Relaxed structures: amorphous SiO2/HfO2 with an oxide layer of 75% W and 25% Mg

Each slab has the added oxide between SiO2 below and HfO2 above. Learned potentials melted, quenched and relaxed it. DFT then relaxed only its middle, for up to 12 steps.

A slab (Hf24Mg2O116Si24W6), relaxed in r2SCAN:
172
Lattice="10.5 0 0 0 10.5 0 0 0 30" pbc="T T F"
O 1.002 2.716 5.232
O 2.104 0.169 5.294
O 9.487 4.816 5.349
O 2.278 7.878 5.253
O 1.642 5.239 5.36
O 3.65 2.209 5.497
O 10.461 9.365 5.556
Si 2.14 1.703 5.846
Si 0.465 4.179 5.774
Si 1.547 9.244 5.835
O 4.192 6.049 5.939
O 9.032 7.354 5.939
O 7.857 9.764 5.902
O 6.905 5.936 5.997
Si 2.596 6.413 5.958
O 5.622 3.816 6.096
Si 8.516 5.862 6.21
O 6.033 1.217 6.268
Si 4.952 2.414 6.444
Si 9.152 8.893 6.368
Si 5.515 5.344 6.611
Si 6.982 0.121 6.971
O 0.287 3.91 7.364
O 1.738 9.137 7.439
O 2.01 1.713 7.482
O 2.138 6.531 7.513
O 8.753 5.523 7.774
O 6.092 9.52 7.801
O 8.085 0.843 7.954
O 4.447 2.524 7.995
O 9.304 9.105 8.003
O 5.449 5.414 8.247
Si 2.284 7.912 8.336
O 3.814 0.083 8.362
Si 3.244 1.565 8.525
Si 9.769 4.477 8.464
O 3.886 8.082 8.584
Si 4.805 9.402 8.771
Si 8.952 10.38 8.986
O 8.891 3.374 9.248
O 0.132 5.318 9.528
O 1.353 7.859 9.612
O 10.319 0.329 9.796
Si 5.43 5.309 9.897
O 3.001 1.753 10.086
O 7.888 10.236 10.228
O 6.79 4.562 10.401
O 5.103 9.315 10.35
O 4.072 4.622 10.5
Si 8.143 3.699 10.664
O 5.437 6.758 10.658
Si 0.236 5.14 11.122
Si 1.456 7.857 11.21
O 7.705 2.278 11.275
Si 4.659 8.026 11.273
Si 0.204 0.17 11.414
O 1.531 4.215 11.392
O 3.061 7.813 11.493
Si 7.885 0.691 11.563
O 9.286 4.492 11.567
Si 2.945 1.488 11.69
O 0.757 9.191 11.738
Si 3.108 4.332 11.806
O 0.597 6.596 11.77
O 1.381 1.153 11.922
O 9.344 0.478 12.24
O 3.919 0.333 12.306
O 3.463 2.849 12.367
O 6.638 0.277 12.482
O 5.222 8.533 12.724
O 3.252 5.392 13.005
Si 5.239 10.16 12.963
O 7.885 6.254 14.097
O 9.789 8.308 14.203
O 0.394 5.648 14.531
O 5.232 10.315 14.597
Hf 2.452 5.633 14.834
W 9.442 6.763 14.82
Mg 6.071 6.479 14.931
O 2.764 3.681 15.302
O 4.163 6.708 15.303
O 7.88 0.045 15.653
O 1.855 7.462 15.895
O 6.431 2.361 15.97
O 6.662 8.132 16.047
W 6.357 9.925 16.015
O 6.703 5.189 16.439
O 9.049 6.944 16.591
O 3.715 9.259 16.889
W 3.286 7.51 16.981
W 2.635 3.543 17.138
O 2.772 5.431 17.067
W 6.634 3.47 17.241
O 3.183 1.771 17.263
O 0.852 3.446 17.262
O 9.917 0.229 17.531
O 5.849 0.075 17.631
O 8.456 3.486 17.59
O 4.786 3.787 17.706
Hf 7.335 6.698 17.739
O 5.087 7.044 17.722
Hf 3.913 0.302 18.403
O 2.703 7.584 18.736
Hf 10.023 3.931 18.84
O 8.8 5.838 18.946
O 1.958 10.437 18.93
O 6.517 2.53 19.016
W 0.001 0.235 19.111
O 7.014 8.252 19.056
O 2.686 3.697 19.162
O 0.738 5.406 19.336
O 6.374 5.449 19.27
O 0.399 2.035 19.443
O 0.137 8.912 19.623
Hf 4.966 7.417 19.671
Hf 4.79 3.781 19.822
Mg 10.282 7.012 19.757
O 4.056 1.633 19.895
O 4.054 9.219 20.071
O 8.853 0.317 20.162
O 4.054 5.785 20.252
O 8.764 3.62 20.467
Hf 2.085 8.988 20.603
Hf 7.47 1.941 20.728
Hf 2.242 2.154 20.79
Hf 2.181 5.238 20.768
Hf 7.74 5.459 20.762
Hf 7.737 8.93 20.822
O 8.827 7.246 21.073
O 6.553 0.174 21.238
O 1.361 7.174 21.217
O 1.283 0.249 21.288
O 0.975 3.68 21.332
O 6.326 3.683 21.286
O 6.264 7.322 21.282
O 3.529 3.638 21.415
O 2.274 1.959 22.916
O 7.521 1.955 22.904
O 2.277 5.456 22.923
O 7.524 5.462 22.907
O 2.274 8.952 22.916
O 7.522 8.954 22.911
O 4.994 1.947 23.105
O 10.249 1.957 23.106
O 4.999 5.45 23.113
O 10.25 5.454 23.11
O 4.997 8.948 23.111
O 10.248 8.955 23.104
Hf 0.865 0.204 23.396
Hf 6.111 0.2 23.393
Hf 0.867 3.705 23.405
Hf 6.11 3.699 23.388
Hf 0.868 7.205 23.401
Hf 6.116 7.2 23.398
Hf 3.53 1.947 24.501
Hf 8.777 1.954 24.49
Hf 3.533 5.447 24.506
Hf 8.777 5.454 24.493
Hf 3.53 8.946 24.502
Hf 8.78 8.954 24.493
O 2.238 0.204 24.867
O 4.681 0.196 24.926
O 7.486 0.21 24.862
O 9.927 0.204 24.919
O 2.238 3.699 24.88
O 4.681 3.694 24.924
O 7.485 3.706 24.856
O 9.925 3.703 24.926
O 2.237 7.206 24.878
O 4.681 7.196 24.929
O 7.487 7.205 24.872
O 9.927 7.206 24.919

A slab (Hf24Mg2O116Si24W6), relaxed in r2SCAN:
172
Lattice="10.5 0 0 0 10.5 0 0 0 30" pbc="T T F"
O 3.56 4.599 5.165
O 1.228 3.155 5.368
O 6.222 5.467 5.419
O 5.62 2.829 5.491
O 1.014 5.761 5.518
O 0.452 0.403 5.763
Si 5.069 4.354 5.812
Si 2.032 4.522 5.817
O 8.871 6.285 5.833
O 6.392 0.08 5.876
O 6.923 8.059 5.941
O 0.21 8.219 6.023
Si 7.275 6.494 6.174
Si 0.953 1.858 6.329
Si 10.4 6.647 6.319
Si 6.131 1.59 6.443
Si 10.399 9.663 6.695
Si 7.186 9.444 6.755
O 2.431 1.623 6.938
O 8.786 9.761 6.866
O 7.603 1.926 7.003
O 10.278 2.245 7.383
O 4.848 4.446 7.418
O 2.263 4.556 7.429
O 5.017 1.381 7.597
O 8.531 4.134 7.758
O 7.056 6.276 7.766
Si 8.781 2.547 7.89
O 0.083 6.417 7.929
Si 3.51 1.493 8.131
O 0.661 9.747 8.141
O 6.623 9.384 8.29
Si 3.548 4.322 8.388
Si 7.683 5.137 8.697
O 3.064 0.186 8.94
O 3.448 2.837 9.035
O 8.615 2.09 9.419
Si 1.553 10.289 9.383
Si 10.324 6.068 9.475
O 6.577 4.414 9.6
O 3.631 5.37 9.588
O 8.763 5.767 9.703
Si 6.551 9.359 9.909
O 0.658 4.789 10.037
O 0.833 1.085 10.051
O 7.033 0.298 10.496
O 0.086 7.296 10.515
O 7.434 8.092 10.451
O 5.047 9.05 10.47
O 1.773 9.203 10.563
Si 7.988 1.566 10.826
Si 6.558 4.278 11.225
Si 3.797 5.28 11.202
O 7.256 2.845 11.544
Si 0.338 1.389 11.577
O 5.005 4.307 11.649
Si 0.951 4.462 11.622
O 3.948 6.823 11.621
O 9.258 1.063 11.709
O 7.184 5.651 11.839
Si 4.634 8.266 11.84
O 2.514 4.635 11.902
Si 7.358 7.271 11.872
O 0.543 2.943 11.959
Si 10.324 7.149 12.11
Si 1.897 9.412 12.161
O 1.225 0.357 12.511
O 0.189 5.621 12.496
O 8.82 7.52 12.555
O 6.045 7.927 12.609
O 3.445 9.142 12.574
O 0.84 8.273 12.882
O 6.8 0.079 13.711
O 9.105 9.627 14.585
O 8.963 4.576 14.682
O 2.149 9.875 15
O 3.063 1.936 15.076
Hf 0.341 8.823 15.096
W 7.353 9.82 15.154
O 9.653 7.212 15.434
O 6.796 8.161 15.41
O 1.829 4.258 15.465
O 8.87 1.849 15.589
O 5.177 10.407 15.579
W 3.511 0.292 15.904
O 1.645 7.392 15.917
W 9.147 5.578 16.046
W 2.543 3.134 16.519
O 4.268 6.861 16.58
O 0.048 9.984 16.747
W 9.721 1.136 16.89
O 0.738 2.082 16.853
O 7.771 10.462 16.917
O 4.016 4.033 16.966
O 7.573 5.566 16.977
Mg 6.17 7.036 17.044
O 10.481 4.966 17.061
W 2.786 7.526 17.251
O 3.412 9.279 17.273
O 3.471 1.308 17.383
O 2.058 3.533 18.49
O 2.607 6.11 18.549
O 6.114 8.382 18.482
O 1.565 8.246 18.64
O 9.331 0.91 18.737
O 9.051 3.46 18.809
O 5.658 5.911 18.839
O 5.785 3.41 18.899
O 5.653 0.559 18.99
Hf 4.064 4.545 19.033
O 9.117 8.818 18.96
Hf 7.294 9.872 19.024
O 1.996 0.445 19.133
Hf 0.244 4.598 19.112
O 9.145 5.976 19.136
Mg 3.869 10.157 19.149
Hf 7.399 4.669 19.261
Hf 0.371 9.776 19.366
O 3.864 8.396 20.148
Hf 5.609 7.346 20.321
Hf 2.146 1.938 20.425
Hf 5.644 1.975 20.391
O 3.81 3.14 20.433
Hf 2.181 7.23 20.421
Hf 9.098 2.105 20.468
O 0.422 3.126 20.519
Hf 9.023 7.436 20.475
O 0.673 5.788 20.728
O 7.277 8.516 20.692
O 7.513 0.677 20.759
O 7.421 3.241 20.755
O 3.883 5.871 20.81
O 0.41 8.395 20.829
O 0.232 0.628 20.924
O 3.893 0.716 20.917
O 7.319 5.953 20.867
O 2.14 1.798 22.527
O 5.643 1.801 22.525
O 9.134 1.804 22.529
O 2.156 7.047 22.521
O 5.65 7.051 22.521
O 9.142 7.052 22.527
O 2.149 4.52 22.72
O 5.649 4.522 22.723
O 9.148 4.526 22.73
O 2.145 9.772 22.716
O 5.649 9.775 22.715
O 9.147 9.774 22.719
Hf 0.396 0.388 23.01
Hf 3.897 0.389 23.005
Hf 7.397 0.394 23.008
Hf 0.401 5.635 23.01
Hf 3.9 5.638 23.007
Hf 7.397 5.641 23.013
Hf 2.146 3.052 24.113
Hf 5.645 3.052 24.113
Hf 9.144 3.053 24.117
Hf 2.151 8.3 24.105
Hf 5.65 8.303 24.105
Hf 9.148 8.305 24.11
O 0.39 1.756 24.483
O 3.896 1.758 24.48
O 7.39 1.76 24.485
O 0.4 4.198 24.543
O 3.894 4.201 24.538
O 7.395 4.203 24.542
O 0.406 7.006 24.477
O 3.904 7.009 24.478
O 7.394 7.011 24.485
O 0.398 9.447 24.536
O 3.898 9.451 24.53
O 7.4 9.454 24.533

A slab (Hf24Mg2O116Si24W6), relaxed in r2SCAN:
172
Lattice="10.5 0 0 0 10.5 0 0 0 30" pbc="T T F"
O 8.038 7.598 5.238
O 1.297 8.131 5.323
O 9.515 9.741 5.261
O 1.614 5.299 5.441
O 1.598 0.231 5.488
O 8.597 4.931 5.623
O 2.584 2.646 5.737
O 6.602 9.758 5.717
Si 0.568 9.525 5.821
Si 8.099 9.102 5.868
O 4.185 0.449 6.199
O 0.085 3.268 6.235
Si 1.607 3.85 6.245
Si 8.619 6.443 6.202
Si 1.216 6.733 6.164
Si 2.69 1.112 6.32
O 10.165 6.702 6.603
Si 9.147 3.828 6.699
O 7.977 2.748 6.865
Si 5.559 10.349 6.856
O 0.426 9.484 7.447
O 2.138 6.81 7.499
O 8.351 9.051 7.479
O 6.371 1.012 7.604
O 7.773 6.522 7.574
O 2.039 4.202 7.764
O 2.243 1.185 7.89
O 9.152 0.88 8.065
Si 7.746 1.691 8.06
O 5.19 9.317 8.088
O 9.245 4.48 8.207
Si 9.56 9.828 8.235
Si 2.451 5.575 8.512
O 6.657 4.666 8.834
Si 8.066 5.465 8.755
O 4.051 5.562 8.757
Si 2.477 1.111 9.483
O 3.365 8.087 9.547
Si 4.446 9.261 9.504
O 7.588 2.278 9.568
Si 5.361 5.256 9.643
O 9.522 9.261 9.723
O 3.699 0.129 9.776
O 1.796 6.094 9.945
O 3.065 2.551 9.968
O 8.721 5.938 10.165
O 6.009 6.637 10.203
O 1.227 0.566 10.369
Si 2.466 7.401 10.71
O 5.516 9.095 10.706
O 4.903 4.24 10.826
O 7.684 0.191 11.049
O 5.454 1.695 10.965
Si 7.071 1.67 10.983
Si 4.262 2.774 11.036
Si 8.784 9.532 11.137
Si 6.328 7.827 11.229
O 1.537 8.566 11.35
O 7.894 8.195 11.503
Si 8.965 5.332 11.633
Si 1.073 10.111 11.729
O 3.49 6.838 11.831
O 9.983 4.12 11.93
O 9.986 9.923 12.118
O 7.454 5.019 12.249
O 7.527 2.432 12.321
O 3.516 2.571 12.474
O 5.907 7.327 12.728
O 9.484 6.292 12.865
O 1.805 0.288 12.986
Si 4.271 7.367 13.152
Si 7.336 3.711 13.282
O 1.568 5.511 13.407
Mg 7.682 6.818 13.647
O 3.964 8.82 13.581
W 0.087 4.764 13.746
O 5.84 3.838 13.914
W 2.602 2.425 14.055
O 0.846 2.966 14.084
O 4.193 6.201 14.288
O 8.496 3.864 14.386
Mg 2.647 9.774 14.473
O 8.381 8.296 14.628
O 3.387 3.757 14.847
O 3.072 1.11 15.132
W 5.186 5.014 15.327
O 6.845 5.736 15.264
O 10.161 5.405 15.358
O 8.463 0.209 15.678
O 2.424 8.367 15.843
O 5.72 1.229 16.281
W 8.541 8.576 16.363
O 5.267 3.731 16.554
Hf 8.509 4.729 16.599
O 2.421 5.7 16.71
W 7.386 1.027 16.825
O 8.127 2.656 16.831
O 4.839 6.228 16.892
O 8.442 6.893 16.951
O 10.161 9.079 16.963
W 2.983 7.298 17.123
O 7.055 9.335 17.156
O 2.224 2.428 17.422
Hf 4.125 2.278 17.601
O 9.861 4.715 17.923
O 4.22 8.428 18.024
O 7.242 4.625 18.386
O 1.619 7.507 18.413
O 1.894 0.297 18.67
O 7.163 0.752 18.668
O 4.467 0.722 18.803
Hf 5.564 5.753 18.829
Hf 0.895 2.158 18.94
Hf 0.588 9.3 18.918
O 6.544 7.515 19.025
Hf 5.666 9.441 19.033
O 4.407 3.61 19.05
O 1.452 4.148 19.097
O 9.894 0.393 19.184
Hf 0.386 5.917 19.23
O 9.738 7.878 19.468
O 3.967 6.004 19.859
O 9.517 2.656 19.976
Hf 8.092 4.069 20.209
Hf 8.319 0.871 20.349
Hf 2.966 4.381 20.348
Hf 3.082 0.18 20.367
O 9.298 5.67 20.446
Hf 8.045 7.403 20.373
O 2.064 2.161 20.602
O 4.583 9.435 20.634
O 7.369 9.43 20.598
O 7.034 2.381 20.807
O 6.762 5.691 20.76
O 1.534 9.416 20.754
O 1.535 5.81 20.851
O 2.873 0.579 22.436
O 8.123 0.578 22.44
O 2.87 4.078 22.438
O 8.123 4.078 22.442
O 2.873 7.578 22.435
O 8.124 7.577 22.441
O 0.344 0.578 22.629
O 5.595 0.578 22.633
O 0.343 4.079 22.633
O 5.593 4.076 22.632
O 0.344 7.579 22.632
O 5.597 7.577 22.632
Hf 1.459 2.329 22.92
Hf 6.71 2.328 22.925
Hf 1.458 5.83 22.919
Hf 6.71 5.826 22.923
Hf 1.46 9.328 22.917
Hf 6.711 9.328 22.922
Hf 4.123 0.576 24.022
Hf 9.376 0.577 24.023
Hf 4.122 4.076 24.023
Hf 9.373 4.077 24.026
Hf 4.123 7.577 24.02
Hf 9.374 7.578 24.025
O 0.021 2.326 24.446
O 2.828 2.33 24.395
O 5.27 2.327 24.449
O 8.079 2.33 24.4
O 0.02 5.828 24.447
O 2.826 5.832 24.393
O 5.268 5.826 24.445
O 8.077 5.829 24.399
O 0.021 9.328 24.445
O 2.828 9.331 24.392
O 5.27 9.326 24.445
O 8.079 9.331 24.398

A slab (Hf24Mg2O116Si24W6), relaxed in r2SCAN:
172
Lattice="10.5 0 0 0 10.5 0 0 0 30" pbc="T T F"
O 6.117 7.909 5.237
O 3.55 8.438 5.176
O 8.722 7.001 5.409
O 0.806 8.001 5.37
O 2.307 5.9 5.617
O 5.354 0.035 5.835
Si 2.321 7.546 5.798
O 6.654 5.325 5.878
Si 4.986 8.916 5.863
Si 7.18 6.887 5.968
O 6.625 2.439 6.24
Si 10.06 7.42 6.274
O 7.717 10.283 6.704
Si 6.469 0.862 6.76
O 0.992 3.598 6.811
Si 6.401 3.985 6.821
Si 1.484 5.181 6.866
O 0.138 6.085 7.035
O 9.618 8.591 7.326
O 4.889 4.062 7.39
O 2.421 7.739 7.413
O 7.299 7.582 7.454
O 4.834 8.659 7.469
Si 8.091 9.01 7.691
O 7.447 4.266 8.02
Si 1.266 2.675 8.146
O 2.571 5.163 8.091
O 0.709 1.144 8.258
O 2.889 2.609 8.337
Si 3.432 8.661 8.263
O 2.777 10.134 8.256
O 6.251 1.048 8.385
Si 3.678 4.028 8.457
O 9.475 4.876 9.112
O 7.591 9.403 9.168
Si 1.732 0.25 9.286
Si 7.947 4.533 9.504
O 0.857 3.412 9.614
Si 6.649 0.124 9.679
O 3.454 8.127 9.743
O 4.182 4.215 9.992
O 0.61 9.901 10.07
Si 0.179 4.808 10.167
O 1.279 5.983 10.189
O 7.494 5.812 10.403
O 5.298 10.225 10.474
O 2.768 0.49 10.575
O 7.625 3.334 10.554
O 7.61 0.856 10.704
Hf 2.385 7.273 11.075
Si 4.062 10.495 11.496
Si 7.956 2.131 11.587
Si 4.055 4.616 11.572
O 9.865 5.204 11.571
O 4.008 6.258 11.643
Si 0.525 9.86 11.706
Si 8.402 5.934 11.761
O 9.531 2.281 11.905
O 9.46 9.74 11.968
O 8.255 7.487 12.118
O 1.316 8.54 12.141
O 3.961 8.884 12.254
O 2.812 4.029 12.395
O 5.426 4.231 12.357
O 0.985 0.692 12.582
O 4.131 1.002 12.692
O 7.793 5.124 13.018
Si 8.7 8.76 12.988
O 7.244 1.852 13.057
Si 10.394 1.807 13.201
Mg 2.694 2.183 13.173
Si 6.274 4.982 13.491
O 7.482 9.696 13.532
W 4.16 7.593 13.597
O 0.823 2.944 13.782
O 5.645 6.505 13.776
O 2.693 6.645 13.767
Si 7.792 0.708 14.117
O 9.395 1.026 14.225
Mg 1.831 4.642 14.24
O 9.651 8.267 14.169
O 6.299 4.201 14.877
O 3.032 3.039 15.064
O 4.157 8.523 15.052
O 7.251 0.643 15.641
O 0.64 6.104 15.551
Hf 10.423 8.03 15.941
O 1.702 8.723 16.185
O 3.68 0.681 16.459
O 2.838 5.146 16.533
W 3.674 2.43 16.63
O 8.432 4.827 16.599
O 5.382 2.867 16.736
W 6.695 4.419 16.718
O 8.757 9.029 16.803
O 5.62 9.312 16.972
O 0.557 1.216 17.124
O 5.891 5.87 17.089
Hf 3.372 9.201 17.134
W 7.191 10.029 17.237
W 1.309 5.578 17.274
O 0.374 4.099 17.508
O 10.441 7.022 17.77
O 3.046 2.877 18.241
O 7.024 0.932 18.286
O 7.149 3.597 18.363
O 3.727 7.801 18.501
O 2.341 10.065 18.621
Hf 9.108 4.3 18.657
W 0.134 1.086 18.785
O 7.43 9 18.933
O 9.191 2.217 19.048
O 1.967 5.865 19.012
O 8.212 6.105 19.092
Hf 9.242 7.972 19.248
O 10.057 9.918 19.199
O 1.278 1.954 19.821
O 5.381 5.04 19.75
Hf 3.945 6.323 19.848
O 4.943 9.923 19.813
O 5.131 2.264 20.018
Hf 7.031 2.234 20.056
O 10.323 4.563 20.151
Hf 3.161 9.406 20.273
Hf 3.236 2.52 20.355
O 0.116 7.511 20.515
Hf 6.913 5.889 20.629
O 5.478 7.418 20.694
Hf 6.514 9.261 20.738
O 7.729 4.015 20.942
Hf 0.973 5.857 20.927
O 7.514 0.549 21.03
O 2.793 4.404 21.012
O 2.942 0.669 21.133
O 2.744 7.477 21.08
O 7.995 7.725 21.064
O 4.327 2.387 22.719
O 9.576 2.384 22.718
O 4.328 5.876 22.718
O 9.577 5.881 22.717
O 4.331 9.376 22.713
O 9.583 9.378 22.717
O 1.798 2.379 22.908
O 7.048 2.381 22.912
O 1.799 5.878 22.909
O 7.049 5.879 22.914
O 1.803 9.379 22.916
O 7.054 9.377 22.906
Hf 2.914 0.631 23.198
Hf 8.166 0.631 23.194
Hf 2.918 4.13 23.2
Hf 8.167 4.13 23.2
Hf 2.918 7.628 23.196
Hf 8.169 7.628 23.199
Hf 0.329 2.379 24.302
Hf 5.58 2.379 24.304
Hf 0.331 5.878 24.303
Hf 5.58 5.877 24.305
Hf 0.33 9.378 24.305
Hf 5.582 9.377 24.297
O 1.474 0.631 24.727
O 4.283 0.632 24.669
O 6.724 0.626 24.719
O 9.531 0.633 24.67
O 1.478 4.127 24.726
O 4.284 4.136 24.678
O 6.728 4.126 24.729
O 9.535 4.136 24.675
O 1.479 7.627 24.725
O 4.287 7.63 24.668
O 6.729 7.631 24.726
O 9.537 7.631 24.675

A slab (Hf24Mg2O116Si24W6), relaxed in r2SCAN:
172
Lattice="10.5 0 0 0 10.5 0 0 0 30" pbc="T T F"
O 10.174 3.996 5.195
O 0.719 6.55 5.263
O 10.313 9.225 5.356
O 7.575 3.194 5.497
O 9.475 1.37 5.587
O 2.319 4.42 5.574
O 6.128 1.006 5.673
O 4.923 3.544 5.848
Si 0.816 5 5.827
Si 9.132 2.937 5.904
Si 0.765 8.012 5.967
O 2.261 8.677 6.027
O 4.152 6.164 6.116
Si 10.264 0.127 6.24
Si 6.217 2.586 6.174
O 5.412 8.695 6.25
Si 3.755 4.588 6.346
O 3.888 0.28 6.426
O 1.303 0.606 6.456
Si 5.433 10.312 6.567
Si 2.505 10.096 6.829
Si 4.936 7.294 6.992
O 0.504 5.069 7.426
O 6.242 6.45 7.439
O 9.269 3.171 7.508
O 0.287 7.834 7.511
O 9.679 10.195 7.703
O 6.409 2.52 7.8
O 3.454 4.271 7.91
O 8.171 8.088 7.861
O 6.099 10.469 8.05
Si 9.75 4.507 8.293
O 4.032 7.667 8.296
Si 9.619 8.668 8.261
O 8.523 5.543 8.419
Si 7.463 6.754 8.432
O 2.544 9.824 8.421
Si 6.594 1.3 8.861
Si 3.353 8.718 9.34
Si 3.251 4.359 9.462
O 8.043 1.238 9.554
O 10.267 4.13 9.783
O 9.833 8.556 9.847
O 6.822 7.04 9.871
O 2.371 3.083 10.046
O 2.086 5.42 9.95
O 5.541 1.696 10.064
O 4.684 4.713 10.123
O 4.446 9.517 10.236
Si 1.194 4.168 10.547
O 2.558 7.844 10.49
Si 8.459 1.121 11.147
Si 9.25 8.745 11.339
O 8.288 10.016 11.442
Si 6.907 7.135 11.475
O 9.885 1.621 11.554
Si 5.688 1.87 11.673
Si 4.977 4.878 11.709
O 8.463 7.405 11.839
Si 4.842 9.455 11.813
O 7.273 1.874 12.005
O 6.339 5.708 12.031
Si 2.944 7.323 11.994
O 6.079 8.421 11.975
O 1.104 4.141 12.14
O 5.064 3.312 12.225
O 3.767 5.909 12.222
O 5.04 0.491 12.329
O 0.018 8.934 12.312
O 3.668 8.644 12.623
Mg 0.475 2.421 12.812
O 1.633 7.015 12.999
Si 0.598 8.182 13.586
O 1.896 1.525 13.928
Mg 1.599 5.021 13.863
O 10.396 3.575 14.322
O 1.526 9.309 14.322
O 3.248 4.113 14.669
O 10.061 7.683 14.673
O 6.972 8.739 15.043
W 1.8 0.345 15.217
O 0.921 5.729 15.646
O 5.349 2.367 15.893
O 8.176 2.71 15.943
W 9.569 3.821 15.879
O 3.779 7.047 15.982
O 3.353 10.487 16.003
O 0.31 0.749 16.127
W 4.047 3.589 16.142
O 8.889 5.447 16.071
O 5.372 4.929 16.478
W 10.381 6.928 16.506
W 7.166 8.909 16.709
O 2.795 2.318 16.852
O 1.054 8.266 16.948
O 8.33 10.455 16.918
O 8.686 7.873 16.974
O 5.792 10.319 17.011
Hf 6.95 1.504 17.171
O 0.207 3.442 17.189
W 4.536 6.395 17.368
O 5.946 7.633 17.462
O 3.309 4.595 17.632
Hf 3.827 0.657 17.94
Hf 10.15 0.592 18.146
O 1.736 0.129 18.239
O 0.012 6.228 18.171
O 5.492 1.908 18.521
O 3.123 6.997 18.491
O 8.375 1.863 18.569
Hf 1.765 3.202 18.681
Hf 1.807 8.624 18.842
O 3.833 9.463 19.046
O 10.13 9.379 19.131
O 5.216 5.844 19.319
O 0.23 2.11 19.395
O 3.232 2.098 19.426
O 6.978 9.746 19.387
O 8.351 5.769 19.543
O 1.622 4.733 19.9
Hf 10.297 5.926 20.2
O 1.497 7.3 20.326
Hf 5.052 2.505 20.428
Hf 3.249 5.986 20.395
Hf 8.744 2.5 20.464
O 6.882 3.459 20.489
Hf 5.343 9.192 20.455
Hf 8.524 9.184 20.531
Hf 6.801 5.774 20.611
O 6.846 7.78 20.898
O 9.114 0.589 21.025
O 4.957 0.594 21.059
O 9.708 4.132 21.055
O 4.245 4.234 21.058
O 4.226 7.607 21.083
O 9.549 7.562 21.094
O 2.935 2.369 22.67
O 8.186 2.372 22.674
O 2.927 5.855 22.673
O 8.176 5.856 22.674
O 2.934 9.359 22.672
O 8.186 9.359 22.673
O 0.209 2.361 22.864
O 5.46 2.365 22.867
O 0.203 5.858 22.869
O 5.452 5.863 22.874
O 0.21 9.356 22.861
O 5.456 9.36 22.868
Hf 4.345 0.614 23.156
Hf 9.596 0.608 23.155
Hf 4.339 4.112 23.16
Hf 9.586 4.108 23.16
Hf 4.339 7.611 23.16
Hf 9.591 7.607 23.157
Hf 1.677 2.36 24.252
Hf 6.928 2.364 24.257
Hf 1.672 5.856 24.256
Hf 6.923 5.861 24.26
Hf 1.676 9.356 24.252
Hf 6.926 9.361 24.254
O 2.967 0.612 24.621
O 8.219 0.613 24.621
O 2.963 4.11 24.63
O 8.213 4.112 24.636
O 2.964 7.609 24.627
O 8.216 7.609 24.625
O 0.528 0.606 24.68
O 5.779 0.612 24.682
O 0.522 4.107 24.686
O 5.772 4.112 24.689
O 0.525 7.609 24.685
O 5.775 7.615 24.69
